Relaxed surfaces of Nb6Ni16Ge3As4 (I4/mmm)

Miller indices refer to the conventional cell with roughly a = 8.0 Å, c = 11.4 Å. A slab's termination, or an adsorbate's site, needn't be the most stable one. Unless it was free, the lattice is the bulk crystal's, which may come from another functional.

A (101) slab (8 As, 6 Ge, 12 Nb and 32 Ni atoms), relaxed in r2SCAN with the first 22 atoms held:
58
Lattice="8.0068 0 0 -4.0034 6.9699 0 0 0 26.7314" pbc="T T F"
Ni 0 2.228 11.232
Ni -2.128 5.962 11.252
Ni 2.128 5.962 11.252
Ge 0 0.071 12.009
Ge 4.003 0.071 12.009
Ni 4.003 2.407 12.04
As -2.002 3.556 12.009
As 2.002 3.556 12.009
Ni 0 4.706 11.979
Ni 1.875 1.151 12.767
Ni 6.131 1.151 12.767
Ni 4.003 4.884 12.787
Nb 0 2.829 13.944
Nb -1.602 5.662 13.975
Nb 1.602 5.662 13.975
Ni 4.003 0.894 14.196
Ni 2.687 3.162 14.178
Ni 5.32 3.162 14.178
Ni 0 0.074 14.302
As 2.002 1.257 15.287
As 6.005 1.257 15.287
Ge 4.003 4.742 15.287
As 1.721 5.699 6.662
Nb 3.94 0.467 7.63
Nb 2.31 3.282 7.616
Ni 6.525 0.642 7.747
Ni 3.764 5.459 7.744
Ni 1.392 0.859 7.754
Ni 0.025 4.719 7.889
Nb 5.006 2.976 8.041
As -2.077 5.706 8.518
Ge -0.153 2.388 8.578
Ni -0.011 0.06 9.669
Ni 1.341 3.993 9.803
Ni 0.065 6.238 9.799
Ni -1.272 3.994 9.886
Nb 2.436 1.476 9.993
Nb 5.641 1.343 10.065
Nb 3.922 4.334 10.066
Ni 0.002 1.64 16.385
Ni 4.003 2.427 16.352
Ni -2.65 6.303 16.411
Ni 2.65 6.301 16.411
Nb -1.6 3.821 16.532
Nb 1.602 3.822 16.533
Nb 0.001 6.628 16.538
Ni 2.11 1.367 17.814
Ni 5.897 1.366 17.811
Ni 4.004 4.608 17.752
Ni 0.002 4.762 18.319
Ni 0.001 0.1 18.423
Ge 0 2.417 18.661
As -2.011 5.936 18.673
As 2.013 5.937 18.677
Ge 4.004 2.441 18.774
Ni 4.004 0.15 19.001
Ni -2.031 3.602 18.999
Ni 2.033 3.602 19.001

A (001) slab (8 As, 6 Ge, 12 Nb and 32 Ni atoms), relaxed in r2SCAN:
58
Lattice="8.0068 0 0 0 8.0068 0 0 0 26.1909" pbc="T T F"
As 2.044 2.1 7.573
As 5.963 2.1 7.573
Ni 4.003 1.071 8.175
Ni 1.388 4.249 8.34
Ni 6.618 4.249 8.34
Ni 4.003 6.388 8.455
Nb 4.003 3.793 8.646
Ni 0 1.986 8.815
Ni 1.968 7.939 8.926
Ni 6.039 7.939 8.926
Ni 0 6.088 8.995
Ge 0 0.07 10.13
Ge 4.003 0.006 10.212
Ge 0 3.967 10.195
Nb 2.353 5.646 10.248
Nb 5.654 5.646 10.248
Nb 2.369 2.351 10.264
Nb 5.638 2.351 10.264
Ni 0 1.85 11.606
Ni 0 6.207 11.649
Ni 1.825 7.994 11.618
Ni 6.182 7.994 11.618
Ni 4.003 1.286 12.145
Ni 1.285 4.036 12.139
Ni 6.722 4.036 12.139
Ni 4.003 6.719 12.142
Nb 4.003 4.016 12.424
As 2.001 2.017 13.073
As 6.006 2.017 13.073
As 2.003 6.021 13.117
As 6.004 6.021 13.117
Nb 0 0.013 13.766
Ni 0 2.716 14.049
Ni 0 5.289 14.046
Ni 2.719 0.033 14.052
Ni 5.288 0.033 14.052
Ni 4.003 2.204 14.541
Ni 2.179 3.991 14.573
Ni 5.828 3.991 14.573
Ni 4.003 5.853 14.585
Nb 1.651 1.642 15.943
Nb 6.356 1.642 15.943
Nb 1.635 6.354 15.927
Nb 6.372 6.354 15.927
Ge 0 4.01 15.979
Ge 4.003 7.971 15.996
Ge 4.003 4.073 16.06
Ni 4.003 2.084 17.196
Ni 2.036 3.935 17.264
Ni 5.971 3.935 17.264
Ni 4.003 5.989 17.375
Nb 0 7.796 17.545
Ni 0 2.385 17.736
Ni 2.615 0.246 17.851
Ni 5.392 0.246 17.851
Ni 0 5.074 18.015
As 1.96 6.103 18.618
As 6.047 6.103 18.618

A (112) slab (12 As, 9 Ge, 18 Nb and 48 Ni atoms), relaxed in r2SCAN with the first 39 atoms held:
87
Lattice="8.0378 0 0 0 11.3234 0 0 0 27.1712" pbc="T T F"
Ni 4.08 3.762 11.409
Ni 4.08 7.561 11.409
Nb 1.721 0 11.744
Nb 6.504 0 11.706
Ni 0.064 4.336 11.968
Ni 0.064 6.988 11.968
As 2.087 2.831 12.107
Ge 6.106 2.831 12.107
As 2.087 8.493 12.107
Ge 6.106 8.493 12.107
Ni 4.11 1.326 12.246
Ni 4.11 9.997 12.246
Nb 2.453 5.662 12.47
Nb 5.708 5.662 12.508
Ni 0.093 1.9 12.805
Ni 0.093 9.424 12.805
As 0.093 0 14.116
Ge 4.112 0 14.116
Ni 2.241 1.326 14.129
Ni 5.982 1.326 14.104
Nb 4.112 3.396 14.116
Ni 1.404 3.762 14.106
Ni 6.819 3.762 14.127
As 0.093 5.662 14.116
Ni 1.404 7.561 14.106
Ni 6.819 7.561 14.127
Nb 4.112 7.927 14.116
Ni 2.241 9.997 14.129
Ni 5.982 9.997 14.104
Ni 0.092 1.9 15.428
Ni 0.092 9.424 15.428
Nb 2.516 5.662 15.724
Nb 5.771 5.662 15.762
Ni 4.114 1.326 15.987
Ni 4.114 9.997 15.987
Ge 2.118 2.831 16.126
As 6.137 2.831 16.126
Ge 2.118 8.493 16.126
As 6.137 8.493 16.126
Ni 0.069 1.34 7.647
Ni 0.069 9.984 7.647
Ni 4.036 1.241 8.015
Ge 2.069 2.749 8.026
As 6.054 2.709 7.974
Ge 2.069 8.575 8.026
As 6.054 8.615 7.974
Ni 4.036 10.082 8.015
Ni 0.023 3.804 8.396
Ni 0.023 7.519 8.396
Nb 6.232 0 8.549
Nb 1.904 0 8.583
Ni 4.082 3.659 8.812
Ni 4.082 7.665 8.812
Ge 0.056 5.662 9.876
As 4.064 5.662 9.988
Ni 2.783 1.921 10.135
Ni 5.389 1.935 10.101
Nb 0.054 2.088 10.143
Ni 1.937 4.31 10.062
Ni 6.204 4.318 10.128
Ni 1.937 7.014 10.062
Ni 6.204 7.005 10.128
Nb 0.054 9.235 10.143
Ni 2.783 9.402 10.135
Ni 5.389 9.388 10.101
As 4.101 0 10.252
Ni 0.135 4.403 16.292
Ni 0.135 6.921 16.292
Nb 6.508 0 16.445
Nb 1.596 0 16.735
Ni 4.138 3.791 16.813
Ni 4.138 7.533 16.813
Nb 0.141 2.353 18.029
Ni 2.046 4.381 18.018
Ni 6.255 4.398 18.022
Ni 2.046 6.943 18.018
Ni 6.255 6.925 18.022
Nb 0.141 8.97 18.029
As 4.254 0 18.247
Ni 2.822 1.98 18.203
Ni 5.485 2.003 18.164
As 4.142 5.662 18.226
Ni 2.822 9.344 18.203
Ni 5.485 9.321 18.164
Ge 0.137 5.662 18.468
Nb 7.178 0 18.897
Nb 1.759 0 19.347

A (100) slab (12 As, 9 Ge, 18 Nb and 48 Ni atoms), relaxed in r2SCAN with the first 39 atoms held:
87
Lattice="8.0068 0 0 0 11.4109 0 0 0 27.0756" pbc="T T F"
As 2.002 2.853 10.994
As 6.005 2.853 10.994
As 2.002 8.558 10.994
As 6.005 8.558 10.994
Ni 4.003 1.319 11.12
Ni 4.003 10.092 11.12
Nb 2.401 5.705 11.393
Nb 5.605 5.705 11.393
Ni 0 1.929 11.679
Ni 0 9.482 11.679
Ge 0 0 12.995
Ge 4.003 0 12.995
Ni 2.128 1.319 12.995
Ni 5.879 1.319 12.995
Nb 4.003 3.368 12.995
Ni 1.317 3.776 12.995
Ni 6.69 3.776 12.995
Ge 0 5.705 12.995
Ni 1.317 7.635 12.995
Ni 6.69 7.635 12.995
Nb 4.003 8.042 12.995
Ni 2.128 10.092 12.995
Ni 5.879 10.092 12.995
Ni 0 1.929 14.312
Ni 0 9.482 14.312
Nb 2.401 5.705 14.598
Nb 5.605 5.705 14.598
Ni 4.003 1.319 14.871
Ni 4.003 10.092 14.871
As 2.002 2.853 14.997
As 6.005 2.853 14.997
As 2.002 8.558 14.997
As 6.005 8.558 14.997
Ni 0 4.386 15.123
Ni 0 7.024 15.123
Nb 1.602 0 15.397
Nb 6.405 0 15.397
Ni 4.003 3.776 15.682
Ni 4.003 7.635 15.682
Nb 1.404 0 8.005
Nb 6.603 0 8.005
Ge 0 5.705 8.641
Ge 4.003 0 8.884
Ni 2.659 2.004 8.925
Ni 5.348 2.004 8.925
Ge 4.003 5.705 8.918
Ni 2.659 9.407 8.925
Ni 5.348 9.407 8.925
Nb 0 2.419 9.11
Ni 1.911 4.435 9.111
Ni 6.096 4.435 9.111
Ni 1.911 6.975 9.111
Ni 6.096 6.975 9.111
Nb 0 8.992 9.11
Ni 4.003 3.801 10.315
Ni 4.003 7.61 10.315
Nb 1.6 0 10.578
Nb 6.407 0 10.578
Ni 0 4.453 10.843
Ni 0 6.957 10.843
Ge 4.003 0 16.879
Ni 2.681 1.947 16.976
Ni 5.326 1.947 16.976
Nb 0 2.143 16.965
Ni 1.888 4.362 16.996
Ni 6.119 4.362 16.996
Ni 1.888 7.049 16.996
Ni 6.119 7.049 16.996
Nb 0 9.268 16.965
Ni 2.681 9.464 16.976
Ni 5.326 9.464 16.976
Ge 4.003 5.705 17.119
Ge 0 5.705 17.218
Ni 4.003 3.663 18.27
Ni 4.003 7.748 18.27
Nb 1.825 0 18.522
Nb 6.182 0 18.522
Ni 0 3.84 18.7
Ni 0 7.571 18.7
Ni 4.003 1.221 19.046
Ni 4.003 10.19 19.046
As 2.015 2.73 19.099
As 5.992 2.73 19.099
As 2.015 8.681 19.099
As 5.992 8.681 19.099
Ni 0 1.34 19.474
Ni 0 10.071 19.474
